Relaxed structures: Fm-3m TaN(100) on P-3m1 Ta2C(0001)

5 cells of TaN(100) on 6 of Ta2C(0001), with [011] along [11-20]; the film is strained by +3.9% and +0.0% in the plane and −0.5% along its normal. The learned potential PET-MAD placed the film on the substrate, for up to three pairs of terminations. DFT then relaxed up to 6 Å on each side of the interface, with the rest of the substrate held and the rest of the film rigid, and the same atoms of each slab alone.

The interface (18 C, 30 N and 66 Ta atoms), relaxed in r2SCAN+rVV10:
114
Lattice="3.1026 0 0 0 16.1217 0 0 0 40.32" pbc="T T F"
Ta 1.552 0.9 7.153
Ta 0.001 3.587 7.153
Ta 1.552 6.274 7.153
Ta 0.001 8.961 7.153
Ta 1.552 11.648 7.153
Ta 0.001 14.335 7.153
C 0.005 0.004 8.42
C 1.556 2.691 8.42
C 0.005 5.378 8.42
C 1.556 8.065 8.42
C 0.005 10.752 8.42
C 1.556 13.439 8.42
Ta 0.005 1.795 9.665
Ta 1.556 4.482 9.665
Ta 0.005 7.169 9.665
Ta 1.556 9.856 9.665
Ta 0.005 12.543 9.665
Ta 1.556 15.23 9.665
Ta 1.551 0.896 12.081
Ta 0 3.583 12.081
Ta 1.551 6.269 12.081
Ta 0 8.957 12.081
Ta 1.551 11.643 12.081
Ta 0 14.33 12.081
C 0 0 13.333
C 1.551 2.687 13.333
C 0 5.374 13.333
C 1.551 8.061 13.333
C 0 10.748 13.333
C 1.551 13.435 13.333
Ta 0 1.791 14.585
Ta 1.551 4.478 14.585
Ta 0 7.165 14.585
Ta 1.551 9.852 14.585
Ta 0 12.539 14.585
Ta 1.551 15.226 14.585
Ta 1.551 11.603 16.937
Ta 1.551 0.868 17.037
Ta 0 8.937 17.04
Ta 0 14.352 16.965
Ta 0 3.576 17.106
Ta 1.551 6.229 17.061
C 1.551 13.436 18.102
C 0 10.73 18.22
C 1.551 2.675 18.335
C 1.551 8.088 18.285
C 0 16.065 18.255
C 0 5.355 18.351
Ta 0 12.553 19.283
Ta 0 1.73 19.491
Ta 0 7.226 19.482
Ta 1.552 9.945 19.625
Ta 1.552 15.124 19.611
Ta 1.552 4.492 19.788
Ta 1.55 12.541 21.639
Ta 0 0.048 21.946
Ta 0.001 8.941 21.921
N 1.552 14.704 21.926
Ta 0.001 2.924 22.045
Ta 0.001 6.076 22.044
N 1.552 10.404 21.961
N 1.552 4.502 22.124
N 1.552 1.457 22.508
N 1.552 7.532 22.495
N 3.102 12.576 23.15
Ta 1.554 11.047 24.146
Ta 1.554 14.051 24.153
N 0.001 6.005 24.327
N 0.001 15.713 24.256
N 0.001 2.802 24.383
Ta 1.552 4.362 24.435
N 0.001 9.346 24.354
Ta 1.552 1.143 24.539
Ta 1.553 7.634 24.537
Ta 0.002 12.568 26.186
N 1.554 11.06 26.344
N 1.554 14.152 26.441
N 1.553 4.699 26.51
Ta 0.002 6.318 26.542
Ta 0.002 15.84 26.533
N 1.553 1.399 26.603
Ta 0.002 3.104 26.568
N 1.554 7.927 26.617
Ta 0.002 9.572 26.631
Ta 1.552 1.093 28.622
Ta 1.552 4.317 28.622
Ta 1.552 7.541 28.622
Ta 1.552 10.765 28.622
Ta 1.552 13.99 28.622
N 0.004 2.684 28.733
N 0.004 5.909 28.733
N 0.004 9.133 28.733
N 0.004 12.357 28.733
N 0.004 15.582 28.733
N 1.553 1.327 30.783
N 1.553 4.551 30.783
N 1.553 7.775 30.783
N 1.553 11 30.783
N 1.553 14.224 30.783
Ta 0.002 2.921 30.957
Ta 0.002 6.146 30.957
Ta 0.002 9.37 30.957
Ta 0.002 12.595 30.957
Ta 0.002 15.819 30.957
Ta 1.549 1.077 32.89
Ta 1.549 4.301 32.89
Ta 1.549 7.525 32.89
Ta 1.549 10.75 32.89
Ta 1.549 13.974 32.89
N 0 2.703 33.214
N 0 5.927 33.214
N 0 9.152 33.214
N 0 12.376 33.214
N 0 15.6 33.214

The strained slab of Fm-3m TaN(100) alone (30 N and 30 Ta atoms), relaxed in r2SCAN+rVV10:
60
Lattice="3.1026 0 0 0 16.1217 0 0 0 25.6" pbc="T T F"
N 1.546 1.709 7.167
N 1.563 4.924 7.186
N 1.561 8.158 7.194
N 1.559 11.398 7.181
N 1.551 14.623 7.165
Ta 3.091 0.12 7.524
Ta 0.004 3.33 7.531
Ta 0.019 6.566 7.537
Ta 0.006 9.812 7.535
Ta 0.003 13.037 7.527
Ta 1.559 11.109 9.447
Ta 1.564 14.351 9.445
Ta 1.555 1.461 9.451
Ta 1.55 4.672 9.456
Ta 1.555 7.879 9.455
N 0.002 3.05 9.635
N 0.001 6.256 9.641
N 0.006 9.478 9.635
N 0.01 12.716 9.626
N 0.009 15.952 9.624
N 1.556 1.589 11.64
N 1.555 4.813 11.645
N 1.556 8.037 11.644
N 1.558 11.26 11.638
N 1.558 14.486 11.635
Ta 0.004 0.006 11.851
Ta 0.004 3.23 11.854
Ta 0.005 6.455 11.855
Ta 0.006 9.679 11.852
Ta 0.007 12.904 11.85
Ta 1.556 1.158 13.846
Ta 1.556 4.382 13.846
Ta 1.556 7.606 13.846
Ta 1.556 10.831 13.846
Ta 1.556 14.055 13.846
N 0.007 2.75 13.957
N 0.007 5.974 13.957
N 0.007 9.198 13.957
N 0.007 12.423 13.957
N 0.007 15.647 13.957
N 1.556 1.392 16.007
N 1.556 4.617 16.007
N 1.556 7.841 16.007
N 1.556 11.065 16.007
N 1.556 14.29 16.007
Ta 0.005 2.987 16.181
Ta 0.005 6.211 16.181
Ta 0.005 9.436 16.181
Ta 0.005 12.66 16.181
Ta 0.005 15.884 16.181
Ta 1.552 1.142 18.114
Ta 1.552 4.366 18.114
Ta 1.552 7.591 18.114
Ta 1.552 10.815 18.114
Ta 1.552 14.039 18.114
N 0.003 2.768 18.438
N 0.003 5.993 18.438
N 0.003 9.217 18.438
N 0.003 12.441 18.438
N 0.003 15.666 18.438
